Relaxed structures: Pm-3m TmTl(111) on I-42m Cu2CdGeTe4(001)

5 cells of TmTl(111) on 3 of Cu2CdGeTe4(001), with [1-21] along [110]; the film is strained by −0.4% and −4.2% in the plane and +2.8% along its normal. The learned potential PET-MAD placed the film on the substrate, for up to three pairs of terminations. DFT then relaxed up to 6 Å on each side of the interface, with the rest of the substrate held and the rest of the film rigid, and the same atoms of each slab alone.

The interface (12 Cd, 24 Cu, 12 Ge, 48 Te, 30 Tl and 30 Tm atoms), relaxed in r2SCAN+rVV10:
156
Lattice="6.1527 6.1527 0 -12.3054 6.1527 0 0 0 50.4" pbc="T T F"
Te -1.225 1.585 7.338
Te -4.889 4.595 7.34
Te 1.264 4.595 7.34
Cu -9.226 6.184 7.297
Cu -3.073 6.184 7.297
Cu 3.08 6.184 7.297
Te -7.378 7.737 7.338
Te -1.225 7.737 7.338
Te -4.889 10.747 7.34
Cd -3.078 3.067 8.913
Cd -9.231 9.22 8.913
Cd -3.078 9.22 8.913
Ge -6.156 6.15 9.029
Ge -0.003 6.15 9.029
Ge 6.15 6.15 9.029
Te -7.631 4.692 10.636
Te -1.478 4.692 10.636
Te 4.674 4.692 10.636
Te -10.835 7.609 10.639
Te -4.682 7.609 10.639
Te 1.471 7.609 10.639
Cu -6.153 3.076 11.971
Cu 0 3.076 11.971
Cu -9.229 6.153 11.971
Cu -3.076 6.153 11.971
Cu 3.076 6.153 11.971
Cu -6.153 9.229 11.971
Te -1.626 1.626 13.311
Te -4.527 4.527 13.311
Te 1.626 4.527 13.311
Te -7.779 7.779 13.311
Te -1.626 7.779 13.311
Te -4.527 10.679 13.311
Cd 0 0 14.955
Ge -3.076 3.076 14.955
Ge 3.076 3.076 14.955
Cd -6.153 6.153 14.955
Cd 0 6.153 14.955
Ge -3.076 9.229 14.955
Te 1.626 1.626 16.599
Te -7.779 4.527 16.599
Te -1.626 4.527 16.599
Te 4.527 4.527 16.599
Te -4.527 7.779 16.599
Te 1.626 7.779 16.599
Cu -6.153 3.076 17.94
Cu 0 3.076 17.94
Cu -9.229 6.153 17.94
Cu -3.076 6.153 17.94
Cu 3.076 6.153 17.94
Cu -6.153 9.229 17.94
Te -1.45 1.45 19.28
Te -4.702 4.702 19.28
Te 1.45 4.702 19.28
Te -7.603 7.603 19.28
Te -1.45 7.603 19.28
Te -4.702 10.855 19.28
Ge 0 0 20.924
Cd -3.076 3.076 20.924
Cd 3.076 3.076 20.924
Ge -6.153 6.153 20.924
Ge 0 6.153 20.924
Cd -3.076 9.229 20.924
Te 1.45 1.45 22.568
Te -7.603 4.702 22.568
Te -1.45 4.702 22.568
Te 4.702 4.702 22.568
Te -4.702 7.603 22.568
Te 1.45 7.603 22.568
Cu -6.153 3.076 23.909
Cu 0 3.076 23.909
Cu -9.229 6.153 23.909
Cu -3.076 6.153 23.909
Cu 3.076 6.153 23.909
Cu -6.153 9.229 23.909
Te 1.625 4.55 25.208
Te -7.688 7.741 25.166
Te -4.588 4.572 25.302
Te -4.513 10.612 25.343
Te -1.791 1.661 25.4
Te -1.714 7.795 25.377
Cd 5.521 5.539 26.638
Ge -8.662 9.734 26.605
Cd -5.383 6.987 26.672
Cd 0.569 6.766 26.786
Ge -3.581 2.887 27.088
Ge -3.352 8.997 27.194
Te -0.445 3.924 28.166
Te -9.465 7.805 28.259
Cu 1.06 8.26 28.894
Cu -4.428 7.317 29.089
Te -5.944 4.968 29.38
Te -5.464 10.972 29.424
Te 3.537 7.025 29.631
Te -1.842 6.971 29.729
Tm -2.981 4.051 29.752
Tm -6.992 8.327 29.894
Tm -2.676 9.875 29.894
Tm 0.236 1.679 29.961
Tm 0.991 5.51 30.219
Cu 2.564 3.013 30.413
Tl -9.121 6.605 31.619
Tl 4.099 4.667 31.723
Tl 0.581 8.609 31.713
Tl -4.557 7.845 31.831
Tl -0.842 3.776 32.098
Tm -6.435 5.444 32.424
Tm -5.252 10.812 32.531
Tm -2.754 1.524 32.607
Tm -1.716 6.686 32.731
Tm 1.962 2.912 32.975
Tl -3.68 4.447 33.731
Tl -7.267 8.325 33.718
Tl -2.492 9.659 33.676
Tl 1.185 5.912 33.841
Tl -0.071 0.947 34.016
Tm -4.505 7.437 34.906
Tm 4.074 4.976 34.974
Tm -9.382 6.236 35.002
Tm 0.319 8.762 34.968
Tm -0.897 3.839 35.182
Tl -2.931 1.719 36.077
Tl 1.991 2.95 36.077
Tl -6.623 5.411 36.077
Tl -1.701 6.641 36.077
Tl -5.392 10.333 36.077
Tm -0.06 0.899 37.177
Tm -3.752 4.591 37.177
Tm 1.171 5.821 37.177
Tm -7.443 8.282 37.177
Tm -2.521 9.513 37.177
Tl -0.907 3.743 38.363
Tl 4.015 4.973 38.363
Tl -9.521 6.204 38.363
Tl -4.599 7.434 38.363
Tl 0.323 8.665 38.363
Tm -2.976 1.674 39.461
Tm 1.946 2.904 39.461
Tm -6.667 5.365 39.461
Tm -1.745 6.596 39.461
Tm -5.437 10.288 39.461
Tl -0.121 0.837 40.835
Tl -3.812 4.529 40.835
Tl 1.11 5.759 40.835
Tl -7.504 8.22 40.835
Tl -2.582 9.451 40.835
Tm -0.959 3.688 41.82
Tm 3.963 4.918 41.82
Tm -9.573 6.149 41.82
Tm -4.651 7.379 41.82
Tm 0.272 8.61 41.82
Tl -3.038 1.609 42.794
Tl 1.884 2.839 42.794
Tl -6.73 5.3 42.794
Tl -1.808 6.531 42.794
Tl -5.499 10.222 42.794

The strained slab of Pm-3m TmTl(111) alone (30 Tl and 30 Tm atoms), relaxed in r2SCAN+rVV10:
60
Lattice="6.1527 6.1527 0 -12.3054 6.1527 0 0 0 25.6" pbc="T T F"
Tm 0.043 0.981 6.927
Tm -3.648 4.672 6.927
Tm 1.273 5.902 6.925
Tm -7.341 8.363 6.925
Tm -2.418 9.594 6.925
Tl -0.808 3.822 7.41
Tl 4.114 5.052 7.409
Tl -9.422 6.282 7.408
Tl -4.5 7.514 7.408
Tl 0.423 8.744 7.408
Tm -2.849 1.788 8.807
Tm 2.076 3.021 8.808
Tm -6.539 5.481 8.808
Tm -1.617 6.713 8.808
Tm -5.31 10.403 8.807
Tl -0.001 0.935 10.035
Tl -3.693 4.626 10.035
Tl 1.229 5.857 10.035
Tl -7.385 8.318 10.035
Tl -2.463 9.549 10.034
Tm -0.841 3.787 11.095
Tm 4.082 5.018 11.096
Tm -9.454 6.248 11.095
Tm -4.532 7.479 11.095
Tm 0.39 8.71 11.095
Tl -2.936 1.695 12.22
Tl 1.986 2.926 12.22
Tl -6.627 5.387 12.22
Tl -1.705 6.617 12.22
Tl -5.397 10.309 12.22
Tm -0.065 0.875 13.321
Tm -3.756 4.567 13.321
Tm 1.166 5.797 13.321
Tm -7.448 8.258 13.321
Tm -2.525 9.489 13.321
Tl -0.912 3.719 14.507
Tl 4.01 4.949 14.507
Tl -9.526 6.18 14.507
Tl -4.604 7.41 14.507
Tl 0.319 8.641 14.507
Tm -2.98 1.65 15.604
Tm 1.942 2.881 15.604
Tm -6.672 5.341 15.604
Tm -1.75 6.572 15.604
Tm -5.441 10.264 15.604
Tl -0.125 0.813 16.979
Tl -3.817 4.505 16.979
Tl 1.105 5.735 16.979
Tl -7.508 8.196 16.979
Tl -2.586 9.427 16.979
Tm -0.963 3.664 17.963
Tm 3.959 4.894 17.963
Tm -9.577 6.125 17.963
Tm -4.655 7.355 17.963
Tm 0.267 8.586 17.963
Tl -3.043 1.585 18.937
Tl 1.879 2.815 18.937
Tl -6.734 5.276 18.937
Tl -1.812 6.507 18.937
Tl -5.504 10.198 18.937
